Relaxed structures: F-43m BeSe(110) on Pm-3m BaSnO3(110)

4 cells of BeSe(110) on 3 of BaSnO3(110), with [1-10] along [1-11]; the film is strained by −2.1% and −2.1% in the plane and +1.2% along its normal. The learned potential PET-MAD placed the film on the substrate, for up to three pairs of terminations. DFT then relaxed up to 6 Å on each side of the interface, with the rest of the substrate held and the rest of the film rigid, and the same atoms of each slab alone.

The interface (21 Ba, 40 Be, 63 O, 40 Se and 21 Sn atoms), relaxed in r2SCAN+rVV10:
185
Lattice="4.1233 5.8312 0 -8.2465 5.8312 0 0 0 51.84" pbc="T T F"
O -6.184 4.471 6.8
O -2.061 4.47 6.8
O 2.063 4.471 6.8
Ba -4.122 5.684 7.808
Ba 0.001 5.684 7.808
Ba -4.122 11.515 7.808
O 0.001 2.621 7.952
Sn -2.06 2.974 8.049
Sn 2.063 2.974 8.049
O -4.122 8.452 7.952
O 0.001 8.452 7.952
Sn -2.06 8.805 8.049
O -6.185 7.136 9.247
O -2.061 7.136 9.247
O 2.062 7.136 9.247
O -2.065 4.23 9.62
O 2.058 4.23 9.62
O -2.065 10.061 9.62
O -0.001 0.017 10.879
Ba -0.002 2.889 10.93
Sn -6.185 5.826 10.883
O -4.124 5.848 10.879
Sn -2.062 5.826 10.883
O -0.001 5.848 10.879
Sn 2.061 5.826 10.883
Ba -4.126 8.72 10.93
Ba -0.003 8.72 10.93
O -2.062 1.458 12.352
O -6.185 4.373 12.352
O -2.062 4.373 12.352
O 2.062 4.373 12.352
O -6.185 7.289 12.352
O -2.062 7.289 12.352
Ba 0 0 13.81
O -4.123 2.916 13.81
Sn -2.062 2.916 13.81
O 0 2.916 13.81
Sn 2.062 2.916 13.81
Ba -4.123 5.831 13.81
Ba 0 5.831 13.81
O -4.123 8.747 13.81
Sn -2.062 8.747 13.81
O -2.062 1.458 15.268
O -6.185 4.373 15.268
O -2.062 4.373 15.268
O 2.062 4.373 15.268
O -6.185 7.289 15.268
O -2.062 7.289 15.268
O 0 0 16.725
Ba -4.123 2.916 16.725
Ba 0 2.916 16.725
Sn -6.185 5.831 16.725
O -4.123 5.831 16.725
Sn -2.062 5.831 16.725
O 0 5.831 16.725
Sn 2.062 5.831 16.725
Ba -4.123 8.747 16.725
O -2.062 1.458 18.183
O -6.185 4.373 18.183
O -2.062 4.373 18.183
O 2.062 4.373 18.183
O -6.185 7.289 18.183
O -2.062 7.289 18.183
Ba 0 0 19.641
O -4.123 2.916 19.641
Sn -2.062 2.916 19.641
O 0 2.916 19.641
Sn 2.062 2.916 19.641
Ba -4.123 5.831 19.641
Ba 0 5.831 19.641
O -4.123 8.747 19.641
Sn -2.062 8.747 19.641
O -2.062 1.458 21.099
O -6.185 4.373 21.099
O -2.062 4.373 21.099
O 2.062 4.373 21.099
O -6.185 7.289 21.099
O -2.062 7.289 21.099
Ba -0.01 2.908 22.523
Sn -6.168 5.809 22.53
O -4.105 5.877 22.52
Ba -4.111 8.733 22.523
O -4.141 11.633 22.541
Ba -4.118 2.921 22.576
Sn -2.074 5.845 22.576
O -0.001 5.846 22.579
Sn 2.061 5.837 22.573
O -2.095 4.354 23.949
O -6.248 7.238 23.949
O -1.964 10.113 23.873
O 2.016 4.447 24.119
O 2.063 7.26 24.114
O -2.018 7.201 24.198
O -4.175 8.716 25.19
O 0.015 2.917 25.284
Sn -2.025 3.006 25.442
Ba -8.162 5.811 25.423
Sn -6.181 8.671 25.372
Ba -0.019 5.83 25.493
O 0.062 8.591 25.543
Sn -2.123 8.794 25.491
Ba -4.272 5.77 25.656
O -2.341 10.337 26.609
O -1.835 4.439 26.801
O -6.043 7.34 26.817
Se 1.819 4.303 28.117
Se -2.234 7.198 28.102
Be -2.227 4.82 28.225
Be -6.516 7.819 28.175
Se -0.452 1.426 28.296
Se -4.305 4.328 28.524
Be -4.562 10.999 28.732
Be -0.441 8.124 28.801
Be 0.838 4.962 30.14
Se -5.42 7.228 30.1
Be -3.334 7.904 30.061
Be -1.257 2.099 30.214
Se -1.208 4.279 30.16
Be -5.335 5.051 30.239
Se 0.804 7.157 30.244
Se -3.296 10.105 30.194
Se -0.21 1.354 32.021
Se 1.851 4.272 31.998
Be -2.252 4.995 31.996
Se -2.317 7.197 31.96
Be -6.372 7.909 31.991
Be -4.325 10.815 32.036
Se -4.338 4.28 32.057
Be -0.241 7.911 32.055
Be -1.236 2.076 33.855
Se -1.251 4.275 33.854
Be -5.359 4.992 33.855
Be 0.826 4.992 33.855
Se -5.375 7.191 33.854
Se 0.81 7.191 33.854
Be -3.298 7.908 33.855
Se -3.313 10.107 33.854
Se -0.221 1.36 35.698
Se -4.344 4.275 35.698
Se 1.841 4.275 35.698
Be -2.267 4.992 35.699
Se -2.282 7.191 35.698
Be -6.39 7.908 35.699
Be -0.205 7.908 35.699
Be -4.328 10.823 35.699
Be -1.236 2.076 37.543
Se -1.251 4.275 37.543
Be -5.359 4.992 37.543
Be 0.826 4.992 37.543
Se -5.375 7.191 37.543
Se 0.81 7.191 37.543
Be -3.298 7.908 37.543
Se -3.313 10.107 37.543
Se -0.221 1.36 39.387
Se -4.344 4.275 39.387
Se 1.841 4.275 39.387
Be -2.267 4.992 39.388
Se -2.282 7.191 39.387
Be -6.39 7.908 39.388
Be -0.205 7.908 39.388
Be -4.328 10.823 39.388
Be -1.241 2.082 41.204
Se -1.258 4.28 41.233
Be -5.364 4.997 41.204
Be 0.821 4.997 41.204
Se -5.381 7.196 41.233
Se 0.803 7.196 41.233
Be -3.303 7.913 41.204
Se -3.32 10.112 41.233
Se -0.217 1.361 43.045
Se -4.341 4.276 43.045
Se 1.844 4.276 43.045
Se -2.279 7.192 43.045
Be -2.255 4.989 43.125
Be -6.379 7.904 43.125
Be -0.194 7.904 43.125
Be -4.317 10.82 43.125
Be -1.538 2.294 44.474
Be -5.661 5.21 44.474
Be 0.524 5.21 44.474
Be -3.599 8.126 44.474
Se -1.33 4.335 45.04
Se -5.453 7.25 45.04
Se 0.731 7.25 45.04
Se -3.392 10.166 45.04

The strained slab of F-43m BeSe(110) alone (40 Be and 40 Se atoms), relaxed in r2SCAN+rVV10:
80
Lattice="4.1233 5.8312 0 -8.2465 5.8312 0 0 0 30.24" pbc="T T F"
Se -0.285 1.38 6.688
Se -4.408 4.296 6.688
Se 1.777 4.296 6.688
Se -2.346 7.211 6.688
Be 1.581 2.248 7.249
Be -2.543 5.163 7.249
Be 3.642 5.163 7.249
Be -0.481 8.079 7.249
Be -1.215 2.038 8.604
Be -5.338 4.953 8.604
Be 0.847 4.953 8.604
Be -3.276 7.869 8.604
Se -1.238 4.241 8.69
Se -5.361 7.156 8.691
Se 0.823 7.156 8.69
Se -3.3 10.072 8.691
Se -0.219 1.333 10.501
Se -4.342 4.249 10.501
Se 1.843 4.249 10.501
Be -2.259 4.963 10.534
Se -2.28 7.165 10.501
Be -6.382 7.878 10.534
Be -0.197 7.878 10.534
Be -4.321 10.794 10.534
Be -1.224 2.043 12.355
Se -1.239 4.242 12.354
Be -5.347 4.958 12.355
Be 0.838 4.958 12.355
Se -5.362 7.157 12.354
Se 0.823 7.157 12.354
Be -3.285 7.874 12.355
Se -3.301 10.073 12.354
Se -0.208 1.326 14.198
Se -4.331 4.242 14.198
Se 1.853 4.242 14.198
Be -2.255 4.958 14.199
Se -2.27 7.157 14.198
Be -6.378 7.874 14.199
Be -0.193 7.874 14.199
Be -4.316 10.79 14.199
Be -1.224 2.043 16.043
Se -1.239 4.242 16.043
Be -5.347 4.958 16.043
Be 0.838 4.958 16.043
Se -5.362 7.157 16.043
Se 0.823 7.157 16.043
Be -3.285 7.874 16.043
Se -3.301 10.073 16.043
Se -0.208 1.326 17.887
Se -4.331 4.242 17.887
Se 1.853 4.242 17.887
Be -2.255 4.958 17.887
Se -2.27 7.157 17.887
Be -6.378 7.874 17.887
Be -0.193 7.874 17.887
Be -4.316 10.79 17.887
Be -1.228 2.048 19.704
Se -1.246 4.247 19.733
Be -5.352 4.964 19.704
Be 0.833 4.964 19.704
Se -5.369 7.162 19.733
Se 0.816 7.162 19.733
Be -3.29 7.879 19.704
Se -3.308 10.078 19.733
Se -0.205 1.327 21.545
Se -4.328 4.242 21.545
Se 1.856 4.242 21.545
Se -2.267 7.158 21.545
Be -2.243 4.955 21.625
Be -6.366 7.87 21.625
Be -0.181 7.87 21.625
Be -4.305 10.786 21.625
Be -1.526 2.261 22.974
Be -5.649 5.176 22.974
Be 0.536 5.176 22.974
Be -3.587 8.092 22.974
Se -1.318 4.301 23.54
Se -5.441 7.216 23.54
Se 0.744 7.216 23.54
Se -3.379 10.132 23.54
